Relaxed crystal structures

BaSrAlRuO6 (F-43m), relaxed in r2SCAN:
{"group": "F-43m", "cell": {"a": 7.804}, "sites": [["Ba", "4c", 0.25, 0.25, 0.25], ["Sr", "4d", 0.75, 0.75, 0.75], ["Al", "4b", 0.5, 0.5, 0.5], ["Ru", "4a", 0, 0, 0], ["O", "24f", 0.2521, 0, 0]]}

BaCaAlRuO6 (P1), relaxed in r2SCAN:
{"group": "P1", "cell": {"a": 5.459, "b": 5.459, "c": 5.477, "alpha": 119.87, "beta": 119.85, "gamma": 90.05}, "sites": [["Ba", "1a", 0, 0, 0], ["Ca", "1a", 0.4951, 0.5043, 0.0004], ["Al", "1a", 0.7497, 0.2498, 0.5001], ["Ru", "1a", 0.2505, 0.7495, 0.5], ["O", "1a", 0.0116, 0.5019, 0.9956], ["O", "1a", 0.0264, 0.4771, 0.5086], ["O", "1a", 0.4922, 0.0506, 0.5376], ["O", "1a", 0.4984, 0.9882, 0.0044], ["O", "1a", 0.5187, 0.5121, 0.4765], ["O", "1a", 0.9599, 0.9633, 0.477]]}

BaBiNiRuO6 (R3), relaxed in r2SCAN:
{"group": "R3", "cell": {"a": 5.674, "c": 13.832}, "sites": [["Ba", "3a", 0, 0, 0.255], ["Bi", "3a", 0, 0, 0.7859], ["Ni", "3a", 0, 0, 0.5003], ["Ru", "3a", 0, 0, 0.0049], ["O", "9b", 0.5393, 0.0275, 0.2382], ["O", "9b", 0.4508, 0.9876, 0.7468]]}

BaLaNiRuO6 (I-4), relaxed in r2SCAN:
{"group": "I-4", "cell": {"a": 5.575, "c": 8.043}, "sites": [["Ru", "2a", 0, 0, 0], ["Ni", "2b", 0, 0, 0.5], ["Ba", "2c", 0, 0.5, 0.25], ["La", "2d", 0, 0.5, 0.75], ["O", "4e", 0, 0, 0.2439], ["O", "8g", 0.2019, 0.2872, 0.9834]]}

BaLaNiRuO6 (R3), relaxed in PBEsol:
{"group": "R3", "cell": {"a": 5.588, "c": 13.466}, "sites": [["Ba", "3a", 0, 0, 0.25], ["La", "3a", 0, 0, 0.7494], ["Ni", "3a", 0, 0, 0.499], ["Ru", "3a", 0, 0, 0.9989], ["O", "9b", 0.5326, 0.0059, 0.2492], ["O", "9b", 0.4276, 0.9926, 0.749]]}
